Relaxed structures from a DFT study of SiMe3Cl adsorbed on fluorinated wurtzite ZnO(10-10), with 11.9 F per nm²

They can include metastable forms and reference structures, such as a clean host or a free molecule. Learned potentials proposed many of the starting structures, and made any amorphous part.

A slab (C3ClF32H9O48SiZn64), relaxed in r2SCAN+rVV10 with the first 72 atoms held:
158
Lattice="12.9027 0 0 0 10.3924 0 0 0 34" pbc="T T F"
F 0.228 5.084 5
F 6.679 5.086 5.002
F 0.231 10.291 5
F 6.679 10.28 5.001
F 3.348 4.795 5.56
F 9.8 4.792 5.567
F 3.35 9.99 5.565
F 9.803 9.985 5.575
Zn 5.143 0.086 6.165
Zn 11.598 0.092 6.163
Zn 5.142 5.278 6.165
Zn 11.596 5.282 6.166
Zn 1.609 5.006 6.352
Zn 8.059 5.004 6.354
Zn 1.609 10.204 6.354
Zn 8.057 10.197 6.355
O 4.894 1.881 6.752
O 11.345 1.885 6.753
O 4.891 7.072 6.755
O 11.343 7.074 6.755
F 1.657 1.815 6.924
F 8.106 1.809 6.923
F 1.655 7.01 6.924
F 8.105 7.008 6.924
Zn 6.365 2.623 7.646
Zn 12.816 2.628 7.646
O 0.067 4.546 7.565
O 6.515 4.541 7.564
Zn 6.362 7.818 7.645
Zn 12.815 7.821 7.645
O 0.065 9.74 7.562
O 6.511 9.736 7.564
Zn 3.394 2.386 7.68
Zn 9.843 2.387 7.68
Zn 3.392 7.582 7.68
Zn 9.842 7.583 7.68
F 2.96 4.326 7.984
F 9.396 4.321 7.989
F 2.952 9.521 7.987
F 9.393 9.515 7.994
Zn 0.012 5.168 9.414
Zn 6.463 5.165 9.413
Zn 0.011 10.362 9.412
Zn 6.462 10.361 9.413
O 0.015 1.943 9.505
O 6.466 1.941 9.506
O 0.015 7.141 9.506
O 6.466 7.138 9.506
O 3.229 1.921 9.574
O 9.68 1.92 9.573
O 3.228 7.118 9.574
O 9.68 7.115 9.574
Zn 3.212 5.186 9.766
Zn 9.664 5.185 9.766
Zn 3.213 10.382 9.767
Zn 9.664 10.382 9.767
Zn 1.595 2.583 10.441
Zn 4.875 2.57 10.447
Zn 8.046 2.583 10.441
Zn 11.327 2.569 10.447
Zn 1.595 7.781 10.441
Zn 4.876 7.765 10.447
Zn 8.047 7.78 10.441
Zn 11.326 7.766 10.447
O 1.552 4.545 10.519
O 4.884 4.542 10.481
O 8.002 4.544 10.52
O 11.336 4.541 10.481
O 1.551 9.742 10.519
O 4.884 9.737 10.481
O 8.002 9.741 10.52
O 11.336 9.738 10.481
O 1.623 1.952 12.284
O 4.917 1.952 12.313
O 8.03 1.966 12.319
Zn 4.877 5.171 12.347
Zn 11.346 5.173 12.344
O 1.545 7.144 12.306
O 4.877 7.147 12.342
O 11.325 7.144 12.342
O 8.004 7.155 12.314
Zn 4.888 10.376 12.348
Zn 8.006 0.002 12.375
O 11.361 1.961 12.357
Zn 1.552 5.183 12.381
Zn 8.018 5.189 12.377
Zn 1.552 10.388 12.384
Zn 11.357 10.37 12.35
Zn 3.202 7.807 13.049
Zn 3.249 2.58 13.092
Zn 9.685 2.57 13.108
Zn 9.662 7.826 13.052
O 3.212 4.53 13.224
O 9.688 4.524 13.229
O 3.224 9.743 13.223
O 9.677 9.763 13.22
O 6.447 4.555 13.324
O 6.449 9.739 13.331
O 12.899 9.732 13.331
Zn 0.072 2.559 13.387
Zn 6.466 2.581 13.393
O 12.886 4.534 13.361
Zn 0.009 7.776 13.411
Zn 6.454 7.77 13.408
F 2.971 6.964 14.839
F 9.405 6.978 14.843
F 3.535 1.798 14.887
F 9.433 1.789 14.943
O 0.539 1.825 15.078
Zn 3.351 5.009 15.111
Zn 9.82 5.007 15.087
Zn 3.36 10.193 15.12
Zn 9.851 10.226 15.119
Zn 6.322 0.03 15.182
Zn 12.818 0.067 15.222
O 6.494 1.947 15.23
Zn 6.303 5.235 15.174
Zn 12.773 5.189 15.204
O 0.058 7.118 15.24
O 6.488 7.154 15.266
F 8.071 4.444 15.833
F 1.674 9.547 15.913
F 8.104 9.646 15.881
F 1.622 4.52 15.969
O 11.344 9.643 16.02
O 4.835 4.496 16.065
O 4.856 9.68 16.081
O 11.244 4.767 16.24
Zn 8.024 7.657 16.437
Zn 1.498 2.499 16.536
Zn 7.911 2.469 16.469
Zn 4.97 2.642 16.523
Zn 1.581 7.576 16.47
Zn 11.561 7.827 16.561
Zn 5.093 7.883 16.639
F 3.19 2.306 17.349
F 3.319 7.365 17.286
F 9.753 7.486 17.279
F 9.524 2.496 17.493
Zn 11.203 3.463 17.593
F 6.468 2.494 17.788
F 0.025 2.662 17.797
F 0.156 7.607 17.81
F 6.649 7.751 17.823
H 8.813 5.321 18.008
H 7.853 4.186 18.982
C 8.315 5.176 18.968
H 7.526 5.93 19.046
H 10.935 7.259 19.541
Cl 11.161 4.044 19.896
Si 9.529 5.398 20.338
C 10.329 7.061 20.425
H 9.562 7.838 20.483
H 10.97 7.143 21.305
H 8.518 3.777 21.897
C 8.899 4.796 21.973
H 8.077 5.438 22.302
H 9.674 4.822 22.739

A slab (C3ClF32H9O48SiZn64), relaxed in r2SCAN+rVV10 with the first 72 atoms held:
158
Lattice="12.9027 0 0 0 10.3924 0 0 0 34" pbc="T T F"
F 0.228 5.084 5
F 6.679 5.086 5.002
F 0.231 10.291 5
F 6.679 10.28 5.001
F 3.348 4.795 5.56
F 9.8 4.792 5.567
F 3.35 9.99 5.565
F 9.803 9.985 5.575
Zn 5.143 0.086 6.165
Zn 11.598 0.092 6.163
Zn 5.142 5.278 6.165
Zn 11.596 5.282 6.166
Zn 1.609 5.006 6.352
Zn 8.059 5.004 6.354
Zn 1.609 10.204 6.354
Zn 8.057 10.197 6.355
O 4.894 1.881 6.752
O 11.345 1.885 6.753
O 4.891 7.072 6.755
O 11.343 7.074 6.755
F 1.657 1.815 6.924
F 8.106 1.809 6.923
F 1.655 7.01 6.924
F 8.105 7.008 6.924
Zn 6.365 2.623 7.646
Zn 12.816 2.628 7.646
O 0.067 4.546 7.565
O 6.515 4.541 7.564
Zn 6.362 7.818 7.645
Zn 12.815 7.821 7.645
O 0.065 9.74 7.562
O 6.511 9.736 7.564
Zn 3.394 2.386 7.68
Zn 9.843 2.387 7.68
Zn 3.392 7.582 7.68
Zn 9.842 7.583 7.68
F 2.96 4.326 7.984
F 9.396 4.321 7.989
F 2.952 9.521 7.987
F 9.393 9.515 7.994
Zn 0.012 5.168 9.414
Zn 6.463 5.165 9.413
Zn 0.011 10.362 9.412
Zn 6.462 10.361 9.413
O 0.015 1.943 9.505
O 6.466 1.941 9.506
O 0.015 7.141 9.506
O 6.466 7.138 9.506
O 3.229 1.921 9.574
O 9.68 1.92 9.573
O 3.228 7.118 9.574
O 9.68 7.115 9.574
Zn 3.212 5.186 9.766
Zn 9.664 5.185 9.766
Zn 3.213 10.382 9.767
Zn 9.664 10.382 9.767
Zn 1.595 2.583 10.441
Zn 4.875 2.57 10.447
Zn 8.046 2.583 10.441
Zn 11.327 2.569 10.447
Zn 1.595 7.781 10.441
Zn 4.876 7.765 10.447
Zn 8.047 7.78 10.441
Zn 11.326 7.766 10.447
O 1.552 4.545 10.519
O 4.884 4.542 10.481
O 8.002 4.544 10.52
O 11.336 4.541 10.481
O 1.551 9.742 10.519
O 4.884 9.737 10.481
O 8.002 9.741 10.52
O 11.336 9.738 10.481
O 4.876 1.946 12.341
O 7.997 1.949 12.307
O 1.554 1.958 12.312
O 11.329 1.952 12.342
Zn 4.907 5.178 12.349
Zn 11.34 5.179 12.348
O 8.071 7.148 12.287
O 11.366 7.147 12.311
O 1.581 7.165 12.32
Zn 4.895 10.366 12.345
Zn 11.33 10.369 12.347
Zn 1.556 5.2 12.373
Zn 8.003 5.191 12.385
O 4.908 7.16 12.36
Zn 1.568 10.385 12.376
Zn 8.005 10.38 12.38
Zn 3.212 2.631 13.045
Zn 9.654 2.612 13.049
Zn 3.234 7.767 13.115
Zn 9.699 7.779 13.09
O 9.675 4.547 13.224
O 3.227 4.568 13.218
O 3.234 9.721 13.232
O 9.666 9.728 13.223
O 0 4.541 13.327
O 6.446 4.54 13.334
O 12.899 9.752 13.326
Zn 0.005 2.573 13.409
Zn 6.46 2.584 13.413
Zn 0.012 7.778 13.386
Zn 6.523 7.75 13.398
O 6.438 9.725 13.354
F 2.947 1.798 14.84
F 9.433 1.767 14.838
F 9.982 6.999 14.886
F 2.978 6.973 14.95
Zn 3.404 5.01 15.118
Zn 9.813 5.002 15.119
O 6.97 7.02 15.097
Zn 3.365 10.225 15.086
Zn 9.809 10.204 15.111
Zn 6.334 0.004 15.189
Zn 12.753 0.043 15.175
O 6.517 1.93 15.24
Zn 12.778 5.221 15.178
Zn 6.362 5.252 15.232
O 0.038 7.141 15.222
O 0.038 1.96 15.267
F 1.623 9.653 15.85
F 1.655 4.447 15.884
F 8.13 4.358 15.914
O 4.891 4.428 16.029
F 8.079 9.716 15.964
O 11.308 4.493 16.083
O 11.291 9.688 16.069
O 4.802 9.983 16.216
Zn 1.578 2.452 16.448
Zn 1.465 7.662 16.442
Zn 8.04 2.383 16.466
Zn 7.936 7.705 16.547
Zn 11.421 7.832 16.519
Zn 5.11 2.611 16.59
Zn 11.549 2.695 16.64
F 3.3 2.247 17.291
F 9.778 2.172 17.285
F 9.637 7.505 17.347
F 3.07 7.737 17.489
Zn 4.753 8.71 17.593
F 6.628 2.411 17.81
F 0.199 2.568 17.82
F 0.032 7.69 17.78
F 6.478 7.923 17.824
H 1.739 10.015 18.172
C 1.564 0.026 19.169
H 1.858 1.076 19.179
H 0.488 10.361 19.356
H 2.074 7.178 19.623
Cl 4.561 9.492 19.819
Si 2.484 9.459 20.446
C 2.014 7.68 20.588
H 0.978 7.612 20.932
H 2.65 7.155 21.303
H 2.947 0.947 21.973
C 2.555 10.327 22.081
H 1.547 0.008 22.497
H 3.177 9.789 22.798

A slab (C3ClF32H9O48SiZn64), relaxed in r2SCAN+rVV10 with the first 72 atoms held:
158
Lattice="12.9027 0 0 0 10.3924 0 0 0 34" pbc="T T F"
F 0.228 5.084 5
F 6.679 5.086 5.002
F 0.231 10.291 5
F 6.679 10.28 5.001
F 3.348 4.795 5.56
F 9.8 4.792 5.567
F 3.35 9.99 5.565
F 9.803 9.985 5.575
Zn 5.143 0.086 6.165
Zn 11.598 0.092 6.163
Zn 5.142 5.278 6.165
Zn 11.596 5.282 6.166
Zn 1.609 5.006 6.352
Zn 8.059 5.004 6.354
Zn 1.609 10.204 6.354
Zn 8.057 10.197 6.355
O 4.894 1.881 6.752
O 11.345 1.885 6.753
O 4.891 7.072 6.755
O 11.343 7.074 6.755
F 1.657 1.815 6.924
F 8.106 1.809 6.923
F 1.655 7.01 6.924
F 8.105 7.008 6.924
Zn 6.365 2.623 7.646
Zn 12.816 2.628 7.646
O 0.067 4.546 7.565
O 6.515 4.541 7.564
Zn 6.362 7.818 7.645
Zn 12.815 7.821 7.645
O 0.065 9.74 7.562
O 6.511 9.736 7.564
Zn 3.394 2.386 7.68
Zn 9.843 2.387 7.68
Zn 3.392 7.582 7.68
Zn 9.842 7.583 7.68
F 2.96 4.326 7.984
F 9.396 4.321 7.989
F 2.952 9.521 7.987
F 9.393 9.515 7.994
Zn 0.012 5.168 9.414
Zn 6.463 5.165 9.413
Zn 0.011 10.362 9.412
Zn 6.462 10.361 9.413
O 0.015 1.943 9.505
O 6.466 1.941 9.506
O 0.015 7.141 9.506
O 6.466 7.138 9.506
O 3.229 1.921 9.574
O 9.68 1.92 9.573
O 3.228 7.118 9.574
O 9.68 7.115 9.574
Zn 3.212 5.186 9.766
Zn 9.664 5.185 9.766
Zn 3.213 10.382 9.767
Zn 9.664 10.382 9.767
Zn 1.595 2.583 10.441
Zn 4.875 2.57 10.447
Zn 8.046 2.583 10.441
Zn 11.327 2.569 10.447
Zn 1.595 7.781 10.441
Zn 4.876 7.765 10.447
Zn 8.047 7.78 10.441
Zn 11.326 7.766 10.447
O 1.552 4.545 10.519
O 4.884 4.542 10.481
O 8.002 4.544 10.52
O 11.336 4.541 10.481
O 1.551 9.742 10.519
O 4.884 9.737 10.481
O 8.002 9.741 10.52
O 11.336 9.738 10.481
O 1.551 1.975 12.311
O 4.894 1.951 12.339
O 8.001 1.952 12.31
O 11.345 1.953 12.344
Zn 4.894 5.189 12.34
Zn 11.371 5.19 12.334
O 7.999 7.149 12.319
O 1.554 7.168 12.314
Zn 4.918 10.368 12.346
Zn 1.564 0.013 12.362
Zn 1.57 5.205 12.374
Zn 8.014 5.182 12.38
O 4.895 7.161 12.352
O 11.342 7.163 12.351
Zn 8.026 10.378 12.384
Zn 11.341 10.368 12.35
Zn 3.223 2.613 13.037
Zn 9.663 2.598 13.058
Zn 3.219 7.811 13.051
Zn 9.658 7.769 13.089
O 3.23 4.549 13.212
O 9.708 4.539 13.163
O 9.688 9.711 13.222
O 3.229 9.751 13.191
O 0.013 4.576 13.348
O 6.436 4.559 13.324
O 6.463 9.714 13.328
O 0.012 9.757 13.325
Zn 0.012 2.607 13.408
Zn 6.469 2.589 13.419
Zn 0.016 7.788 13.421
Zn 6.476 7.745 13.46
F 9.425 1.715 14.828
F 2.979 1.8 14.84
F 2.99 6.953 14.843
F 9.392 6.908 14.88
Zn 3.409 4.993 15.104
Zn 9.875 4.977 15.062
Zn 3.378 10.238 15.069
Zn 9.847 10.154 15.124
Zn 12.839 0.095 15.153
O 6.49 1.914 15.247
Zn 6.372 5.216 15.209
Zn 12.807 5.258 15.207
Zn 6.372 10.387 15.181
O 0.083 2.009 15.264
O 6.506 7.137 15.335
O 0.072 7.179 15.277
F 8.12 4.205 15.521
F 1.669 4.474 15.911
F 1.665 9.643 15.867
F 8.111 9.597 15.865
O 4.84 9.739 16.049
O 4.881 4.453 16.064
O 11.326 4.5 16.075
O 11.373 9.793 16.076
Zn 8.045 2.381 16.443
Zn 1.599 2.472 16.483
Zn 1.629 7.646 16.452
Zn 5.115 2.629 16.59
Zn 11.569 2.694 16.643
Zn 8.035 7.584 16.622
Zn 5.108 7.945 16.613
Zn 11.648 8.002 16.66
F 3.326 2.233 17.286
F 9.777 2.223 17.267
F 3.348 7.427 17.28
F 9.848 7.689 17.282
F 0.203 2.549 17.828
F 6.644 2.451 17.802
F 0.273 7.777 17.832
F 6.6 8.092 17.851
Cl 8.065 5.399 18.069
H 4.921 5.003 18.56
H 4.845 6.64 19.226
C 5.148 5.614 19.437
Si 6.939 5.513 19.897
H 7.064 3.07 20.125
H 7.381 7.91 20.2
H 4.534 5.249 20.265
C 7.38 3.92 20.731
C 7.575 7.009 20.782
H 8.456 3.843 20.898
H 8.647 6.934 20.968
H 6.881 3.86 21.702
H 7.07 7.109 21.747

A slab (C3ClF32H9O48SiZn64), relaxed in r2SCAN+rVV10 with the first 72 atoms held:
158
Lattice="12.9027 0 0 0 10.3924 0 0 0 34" pbc="T T F"
F 0.228 5.084 5
F 6.679 5.086 5.002
F 0.231 10.291 5
F 6.679 10.28 5.001
F 3.348 4.795 5.56
F 9.8 4.792 5.567
F 3.35 9.99 5.565
F 9.803 9.985 5.575
Zn 5.143 0.086 6.165
Zn 11.598 0.092 6.163
Zn 5.142 5.278 6.165
Zn 11.596 5.282 6.166
Zn 1.609 5.006 6.352
Zn 8.059 5.004 6.354
Zn 1.609 10.204 6.354
Zn 8.057 10.197 6.355
O 4.894 1.881 6.752
O 11.345 1.885 6.753
O 4.891 7.072 6.755
O 11.343 7.074 6.755
F 1.657 1.815 6.924
F 8.106 1.809 6.923
F 1.655 7.01 6.924
F 8.105 7.008 6.924
Zn 6.365 2.623 7.646
Zn 12.816 2.628 7.646
O 0.067 4.546 7.565
O 6.515 4.541 7.564
Zn 6.362 7.818 7.645
Zn 12.815 7.821 7.645
O 0.065 9.74 7.562
O 6.511 9.736 7.564
Zn 3.394 2.386 7.68
Zn 9.843 2.387 7.68
Zn 3.392 7.582 7.68
Zn 9.842 7.583 7.68
F 2.96 4.326 7.984
F 9.396 4.321 7.989
F 2.952 9.521 7.987
F 9.393 9.515 7.994
Zn 0.012 5.168 9.414
Zn 6.463 5.165 9.413
Zn 0.011 10.362 9.412
Zn 6.462 10.361 9.413
O 0.015 1.943 9.505
O 6.466 1.941 9.506
O 0.015 7.141 9.506
O 6.466 7.138 9.506
O 3.229 1.921 9.574
O 9.68 1.92 9.573
O 3.228 7.118 9.574
O 9.68 7.115 9.574
Zn 3.212 5.186 9.766
Zn 9.664 5.185 9.766
Zn 3.213 10.382 9.767
Zn 9.664 10.382 9.767
Zn 1.595 2.583 10.441
Zn 4.875 2.57 10.447
Zn 8.046 2.583 10.441
Zn 11.327 2.569 10.447
Zn 1.595 7.781 10.441
Zn 4.876 7.765 10.447
Zn 8.047 7.78 10.441
Zn 11.326 7.766 10.447
O 1.552 4.545 10.519
O 4.884 4.542 10.481
O 8.002 4.544 10.52
O 11.336 4.541 10.481
O 1.551 9.742 10.519
O 4.884 9.737 10.481
O 8.002 9.741 10.52
O 11.336 9.738 10.481
O 1.625 1.95 12.284
O 4.917 1.953 12.316
O 8.029 1.967 12.318
Zn 4.888 5.169 12.349
Zn 11.332 5.174 12.345
O 1.545 7.148 12.309
O 4.881 7.146 12.343
O 11.322 7.145 12.343
O 8.005 7.155 12.314
Zn 4.895 10.377 12.347
Zn 8.003 0.003 12.374
O 11.354 1.959 12.354
Zn 1.559 5.187 12.375
Zn 8.018 5.19 12.379
Zn 1.552 10.386 12.385
Zn 11.352 10.369 12.351
Zn 3.206 7.807 13.044
Zn 3.25 2.58 13.096
Zn 9.682 2.574 13.112
Zn 9.66 7.826 13.058
O 3.217 4.531 13.217
O 9.68 4.526 13.242
O 3.228 9.743 13.219
O 9.673 9.764 13.22
O 12.888 4.536 13.334
O 6.453 4.553 13.336
O 6.45 9.741 13.338
O 12.897 9.727 13.326
Zn 0.067 2.564 13.372
Zn 6.469 2.578 13.399
Zn 0.005 7.773 13.414
Zn 6.458 7.771 13.416
F 2.961 6.966 14.838
F 9.416 6.973 14.847
F 3.521 1.8 14.901
F 9.422 1.797 14.942
O 0.51 1.83 15.066
Zn 3.353 5.01 15.103
Zn 9.804 5.002 15.112
Zn 3.38 10.186 15.112
Zn 9.829 10.239 15.119
Zn 6.333 0.029 15.195
Zn 12.803 0.068 15.213
O 6.491 1.95 15.238
Zn 6.309 5.233 15.189
Zn 12.775 5.185 15.172
O 0.05 7.114 15.251
O 6.498 7.15 15.267
F 1.62 4.492 15.932
F 8.071 4.473 15.921
F 1.678 9.568 15.891
F 8.103 9.624 15.893
O 11.328 9.652 16.01
O 4.829 4.497 16.066
O 4.863 9.672 16.089
O 11.269 4.689 16.194
Zn 1.587 7.604 16.446
Zn 1.484 2.478 16.518
Zn 7.883 2.478 16.505
Zn 4.948 2.644 16.53
Zn 8.039 7.626 16.464
Zn 11.55 7.843 16.559
Zn 5.11 7.876 16.652
F 3.314 7.374 17.288
F 9.774 7.425 17.289
F 3.159 2.33 17.368
F 9.51 2.449 17.498
Zn 11.206 3.379 17.537
F 0.001 2.545 17.802
F 6.426 2.474 17.799
F 0.177 7.743 17.798
F 6.655 7.691 17.828
H 0.64 5.324 18.142
H 1.515 4.133 19.125
C 1.061 5.125 19.128
H 1.843 5.871 19.3
Cl 10.89 4.255 19.729
H 11.679 7.449 19.836
Si 12.666 5.279 20.437
C 12.067 6.999 20.749
H 12.898 7.621 21.093
H 11.285 7.01 21.51
H 0.422 3.311 21.764
C 0.204 4.357 21.982
H 1.097 4.8 22.431
H 12.304 4.397 22.719

A slab (C3ClF32H9O48SiZn64), relaxed in r2SCAN+rVV10 with the first 72 atoms held:
158
Lattice="12.9027 0 0 0 10.3924 0 0 0 34" pbc="T T F"
F 0.228 5.084 5
F 6.679 5.086 5.002
F 0.231 10.291 5
F 6.679 10.28 5.001
F 3.348 4.795 5.56
F 9.8 4.792 5.567
F 3.35 9.99 5.565
F 9.803 9.985 5.575
Zn 5.143 0.086 6.165
Zn 11.598 0.092 6.163
Zn 5.142 5.278 6.165
Zn 11.596 5.282 6.166
Zn 1.609 5.006 6.352
Zn 8.059 5.004 6.354
Zn 1.609 10.204 6.354
Zn 8.057 10.197 6.355
O 4.894 1.881 6.752
O 11.345 1.885 6.753
O 4.891 7.072 6.755
O 11.343 7.074 6.755
F 1.657 1.815 6.924
F 8.106 1.809 6.923
F 1.655 7.01 6.924
F 8.105 7.008 6.924
Zn 6.365 2.623 7.646
Zn 12.816 2.628 7.646
O 0.067 4.546 7.565
O 6.515 4.541 7.564
Zn 6.362 7.818 7.645
Zn 12.815 7.821 7.645
O 0.065 9.74 7.562
O 6.511 9.736 7.564
Zn 3.394 2.386 7.68
Zn 9.843 2.387 7.68
Zn 3.392 7.582 7.68
Zn 9.842 7.583 7.68
F 2.96 4.326 7.984
F 9.396 4.321 7.989
F 2.952 9.521 7.987
F 9.393 9.515 7.994
Zn 0.012 5.168 9.414
Zn 6.463 5.165 9.413
Zn 0.011 10.362 9.412
Zn 6.462 10.361 9.413
O 0.015 1.943 9.505
O 6.466 1.941 9.506
O 0.015 7.141 9.506
O 6.466 7.138 9.506
O 3.229 1.921 9.574
O 9.68 1.92 9.573
O 3.228 7.118 9.574
O 9.68 7.115 9.574
Zn 3.212 5.186 9.766
Zn 9.664 5.185 9.766
Zn 3.213 10.382 9.767
Zn 9.664 10.382 9.767
Zn 1.595 2.583 10.441
Zn 4.875 2.57 10.447
Zn 8.046 2.583 10.441
Zn 11.327 2.569 10.447
Zn 1.595 7.781 10.441
Zn 4.876 7.765 10.447
Zn 8.047 7.78 10.441
Zn 11.326 7.766 10.447
O 1.552 4.545 10.519
O 4.884 4.542 10.481
O 8.002 4.544 10.52
O 11.336 4.541 10.481
O 1.551 9.742 10.519
O 4.884 9.737 10.481
O 8.002 9.741 10.52
O 11.336 9.738 10.481
O 1.548 1.964 12.311
O 4.892 1.956 12.345
O 8.002 1.96 12.31
O 11.346 1.957 12.347
Zn 4.909 5.176 12.346
Zn 11.356 5.172 12.348
O 11.347 7.149 12.343
O 1.55 7.16 12.31
O 4.892 7.15 12.342
O 8 7.155 12.308
Zn 4.897 10.373 12.346
Zn 11.36 10.375 12.344
Zn 1.566 0.001 12.377
Zn 1.57 5.196 12.375
Zn 8.023 5.191 12.377
Zn 8.016 10.389 12.376
Zn 3.215 2.606 13.048
Zn 3.217 7.8 13.049
Zn 9.667 7.794 13.045
Zn 9.667 2.596 13.057
O 3.238 4.543 13.207
O 9.688 4.534 13.212
O 3.23 9.737 13.212
O 9.69 9.733 13.194
O 0.011 4.547 13.334
O 6.462 4.543 13.333
O 6.453 9.747 13.329
O 0.008 9.753 13.345
Zn 0.016 2.577 13.435
Zn 6.468 2.573 13.427
Zn 0.017 7.782 13.421
Zn 6.467 7.778 13.422
F 2.954 1.745 14.828
F 9.405 1.731 14.837
F 9.413 6.939 14.825
F 2.97 6.952 14.833
Zn 3.411 5.009 15.098
Zn 9.852 4.995 15.107
Zn 3.39 10.191 15.11
Zn 9.849 10.18 15.087
Zn 6.349 0.037 15.188
Zn 12.804 0.044 15.204
Zn 6.366 5.226 15.188
Zn 12.825 5.242 15.184
O 0.069 1.96 15.29
O 6.524 1.951 15.279
O 6.509 7.143 15.264
O 0.073 7.161 15.271
F 8.103 9.57 15.795
F 1.677 4.436 15.861
F 8.119 4.42 15.875
F 1.657 9.629 15.893
O 4.881 4.493 16.066
O 11.34 4.524 16.071
O 4.873 9.674 16.06
O 11.319 9.679 16.067
Zn 1.64 2.444 16.462
Zn 8.075 2.421 16.478
Zn 1.605 7.632 16.483
Zn 8.05 7.61 16.47
Zn 11.582 7.88 16.64
Zn 5.154 2.707 16.668
Zn 11.623 2.742 16.688
Zn 5.129 7.882 16.651
F 3.371 2.192 17.256
F 9.822 2.267 17.259
F 3.337 7.404 17.267
F 9.792 7.391 17.252
F 6.697 2.559 17.829
F 0.29 2.67 17.819
F 6.663 7.683 17.82
F 0.21 7.75 17.825
H 9.023 9.975 18.003
H 11.807 0.204 18.527
C 8.663 10.174 19.018
H 8.271 0.801 19.051
H 7.85 9.482 19.242
C 11.558 0.559 19.534
H 11.319 1.622 19.477
H 10.899 7.727 19.565
H 12.445 0.448 20.16
Si 10.107 9.987 20.184
C 10.543 8.206 20.48
H 9.678 7.644 20.838
H 11.334 8.125 21.228
Cl 9.548 0.413 22.007

A slab (C3ClF32H9O48SiZn64), relaxed in r2SCAN+rVV10 with the first 72 atoms held:
158
Lattice="12.9027 0 0 0 10.3924 0 0 0 34" pbc="T T F"
F 0.228 5.084 5
F 6.679 5.086 5.002
F 0.231 10.291 5
F 6.679 10.28 5.001
F 3.348 4.795 5.56
F 9.8 4.792 5.567
F 3.35 9.99 5.565
F 9.803 9.985 5.575
Zn 5.143 0.086 6.165
Zn 11.598 0.092 6.163
Zn 5.142 5.278 6.165
Zn 11.596 5.282 6.166
Zn 1.609 5.006 6.352
Zn 8.059 5.004 6.354
Zn 1.609 10.204 6.354
Zn 8.057 10.197 6.355
O 4.894 1.881 6.752
O 11.345 1.885 6.753
O 4.891 7.072 6.755
O 11.343 7.074 6.755
F 1.657 1.815 6.924
F 8.106 1.809 6.923
F 1.655 7.01 6.924
F 8.105 7.008 6.924
Zn 6.365 2.623 7.646
Zn 12.816 2.628 7.646
O 0.067 4.546 7.565
O 6.515 4.541 7.564
Zn 6.362 7.818 7.645
Zn 12.815 7.821 7.645
O 0.065 9.74 7.562
O 6.511 9.736 7.564
Zn 3.394 2.386 7.68
Zn 9.843 2.387 7.68
Zn 3.392 7.582 7.68
Zn 9.842 7.583 7.68
F 2.96 4.326 7.984
F 9.396 4.321 7.989
F 2.952 9.521 7.987
F 9.393 9.515 7.994
Zn 0.012 5.168 9.414
Zn 6.463 5.165 9.413
Zn 0.011 10.362 9.412
Zn 6.462 10.361 9.413
O 0.015 1.943 9.505
O 6.466 1.941 9.506
O 0.015 7.141 9.506
O 6.466 7.138 9.506
O 3.229 1.921 9.574
O 9.68 1.92 9.573
O 3.228 7.118 9.574
O 9.68 7.115 9.574
Zn 3.212 5.186 9.766
Zn 9.664 5.185 9.766
Zn 3.213 10.382 9.767
Zn 9.664 10.382 9.767
Zn 1.595 2.583 10.441
Zn 4.875 2.57 10.447
Zn 8.046 2.583 10.441
Zn 11.327 2.569 10.447
Zn 1.595 7.781 10.441
Zn 4.876 7.765 10.447
Zn 8.047 7.78 10.441
Zn 11.326 7.766 10.447
O 1.552 4.545 10.519
O 4.884 4.542 10.481
O 8.002 4.544 10.52
O 11.336 4.541 10.481
O 1.551 9.742 10.519
O 4.884 9.737 10.481
O 8.002 9.741 10.52
O 11.336 9.738 10.481
Zn 4.917 0 12.327
O 11.355 1.946 12.346
O 1.552 1.966 12.314
O 4.894 1.97 12.339
O 8.002 1.956 12.306
Zn 4.891 5.174 12.349
O 1.534 7.163 12.318
O 4.883 7.15 12.341
O 8.008 7.167 12.316
Zn 1.56 0.001 12.373
Zn 1.565 5.199 12.379
Zn 8.006 5.204 12.364
Zn 11.363 5.175 12.35
O 11.35 7.15 12.36
Zn 8.032 10.385 12.379
Zn 11.356 10.358 12.353
Zn 3.215 2.614 13.05
Zn 9.674 2.602 13.032
Zn 3.204 7.812 13.031
Zn 9.674 7.777 13.085
O 9.672 4.539 13.165
O 3.228 4.55 13.224
O 3.249 9.75 13.171
O 9.687 9.72 13.223
O 6.454 4.557 13.331
O 0.01 9.701 13.313
O 6.457 9.753 13.327
Zn 0.017 2.611 13.428
Zn 6.471 2.588 13.412
O 0.013 4.58 13.362
Zn 6.457 7.785 13.399
Zn 0.014 7.735 13.489
F 3.06 1.777 14.846
F 9.39 1.751 14.812
F 2.914 6.96 14.813
F 9.435 6.9 14.881
Zn 3.466 10.215 15.048
Zn 9.81 4.943 15.071
Zn 3.366 5.017 15.125
Zn 9.851 10.195 15.114
Zn 6.341 0.053 15.175
O 0.143 1.909 15.241
Zn 6.35 5.238 15.184
O 6.519 7.159 15.246
Zn 12.863 10.39 15.155
O 6.491 1.967 15.261
Zn 12.758 5.238 15.262
O 0.052 7.151 15.392
F 1.733 9.596 15.722
O 11.296 4.255 15.886
F 1.641 4.431 15.913
F 8.089 4.391 15.868
F 8.092 9.688 15.862
O 4.865 4.514 16.063
O 4.887 9.676 16.077
O 11.355 9.757 16.062
Zn 8.021 7.684 16.423
Zn 1.617 2.423 16.474
Zn 8.05 2.389 16.455
Zn 1.671 7.661 16.471
Zn 11.576 2.512 16.572
Zn 5.126 2.721 16.643
Zn 5.145 7.876 16.644
Zn 11.624 8.015 16.829
F 9.784 2.07 17.249
F 3.414 7.261 17.23
F 3.338 2.25 17.293
F 9.697 7.78 17.285
F 0.189 2.465 17.801
F 6.673 2.533 17.813
F 6.67 7.684 17.825
F 11.57 6.111 17.963
H 9.382 4.097 18.327
Cl 0.513 8.412 18.288
H 8.533 5.65 18.534
C 9.23 4.947 18.995
Si 10.849 5.745 19.412
H 12.221 3.697 19.626
H 10.032 8.045 19.786
H 8.749 4.562 19.898
C 12.033 4.586 20.231
C 10.634 7.328 20.346
H 0.09 5.078 20.406
H 11.591 7.79 20.591
H 11.644 4.261 21.199
H 10.112 7.122 21.285
